Relaxed structures from a DFT study of gaseous Ta(OEt)5; name: pentaethoxotantalum

They can include metastable forms and fragments. An ion may have rearranged or come apart. Learned potentials proposed many of the starting structures.

The neutral form of Ta(OEt)5 (10 C, 25 H, 5 O and 1 Ta atoms, singlet), relaxed in ωB97X-D3(BJ):
41
pbc="F F F"
Ta 0.502 -0.185 0.051
C -2.902 -1.475 0.593
C -2 -1.785 -0.591
O -1.113 -0.711 -0.846
H -3.607 -2.302 0.776
H -2.304 -1.324 1.507
H -3.483 -0.558 0.407
H -1.421 -2.706 -0.401
H -2.602 -1.947 -1.501
C 1.598 -3.294 2.607
C 0.362 -2.505 2.202
O 0.565 -1.856 0.974
H 2.463 -2.622 2.713
H 1.841 -4.052 1.847
H 1.431 -3.804 3.57
H 0.122 -1.743 2.968
H -0.51 -3.179 2.115
C -1.4 2.097 2.311
C 0.109 1.959 2.185
O 0.462 0.65 1.78
H -1.888 1.912 1.341
H -1.796 1.37 3.038
H -1.675 3.11 2.647
H 0.595 2.155 3.157
H 0.503 2.692 1.459
C 2.159 -0.381 -3.25
C 2.747 0.192 -1.971
O 2.172 -0.419 -0.83
H 2.337 -1.466 -3.307
H 1.071 -0.208 -3.284
H 2.612 0.095 -4.134
H 3.836 0.018 -1.932
H 2.574 1.282 -1.924
C -0.17 2.934 -2.698
C -0.714 2.352 -1.402
O 0.238 1.531 -0.781
H -0.921 3.584 -3.177
H 0.735 3.533 -2.506
H 0.092 2.13 -3.403
H -1.624 1.754 -1.6
H -0.996 3.169 -0.711

The cation of Ta(OEt)5 (10 C, 25 H, 5 O and 1 Ta atoms, charge +1, doublet), relaxed in ωB97X-D3(BJ):
41
pbc="F F F"
Ta 0.152 0.549 0.039
C -1.596 -1.991 -2.257
C -2.291 -1.178 -1.182
O -1.382 -0.263 -0.575
H -2.31 -2.687 -2.721
H -1.196 -1.335 -3.046
H -0.77 -2.58 -1.829
H -3.122 -0.584 -1.595
H -2.694 -1.822 -0.384
C 1.783 -3.34 1.982
C 1.277 -1.913 1.935
O 0.565 -1.599 0.801
H 2.517 -3.515 1.181
H 0.955 -4.054 1.864
H 2.275 -3.531 2.947
H 2.054 -1.139 2.105
H 0.549 -1.688 2.757
C -1.643 2.217 2.745
C -0.151 1.945 2.771
O 0.188 0.863 1.89
H -1.971 2.527 1.74
H -2.21 1.322 3.04
H -1.892 3.028 3.447
H 0.184 1.656 3.779
H 0.424 2.833 2.462
C 2.568 -1.767 -2.018
C 2.942 -0.52 -1.242
O 1.781 0.137 -0.742
H 2.043 -2.491 -1.375
H 1.916 -1.517 -2.87
H 3.476 -2.249 -2.412
H 3.59 -0.757 -0.382
H 3.477 0.204 -1.876
C -2.128 2.977 -1.681
C -0.792 3.395 -1.099
O -0.108 2.274 -0.544
H -2.639 3.852 -2.108
H -1.992 2.234 -2.483
H -2.779 2.543 -0.906
H -0.915 4.136 -0.293
H -0.134 3.832 -1.865

The anion of Ta(OEt)5 (10 C, 25 H, 5 O and 1 Ta atoms, charge -1, doublet), relaxed in ωB97X-D3(BJ):
41
pbc="F F F"
Ta 0.143 -0.416 -0.37
C -3.23 -1.776 0.049
C -2.467 -1.709 -1.27
O -1.591 -0.61 -1.307
H -3.939 -2.623 0.057
H -2.52 -1.906 0.882
H -3.795 -0.844 0.218
H -1.91 -2.653 -1.411
H -3.187 -1.612 -2.11
C 2.12 -3.427 0.84
C 0.651 -3.071 1.071
O 0.095 -2.423 -0.032
H 2.703 -2.513 0.642
H 2.222 -4.081 -0.042
H 2.553 -3.944 1.716
H 0.571 -2.438 1.98
H 0.085 -4.006 1.283
C -1.914 1.443 2.029
C -0.422 1.166 2.176
O -0.056 -0.047 1.566
H -2.17 1.529 0.961
H -2.505 0.619 2.461
H -2.197 2.384 2.535
H -0.16 1.108 3.253
H 0.143 2.01 1.737
C 3.397 1.001 -0.028
C 2.841 0.548 -1.375
O 1.905 -0.485 -1.228
H 2.583 1.408 0.592
H 3.852 0.152 0.507
H 4.162 1.787 -0.158
H 2.382 1.417 -1.883
H 3.67 0.187 -2.018
C -0.594 3.739 -1.575
C -0.43 2.236 -1.8
O 0.063 1.613 -0.656
H -0.984 4.245 -2.477
H -1.292 3.922 -0.741
H 0.375 4.195 -1.309
H 0.251 2.078 -2.67
H -1.405 1.796 -2.096
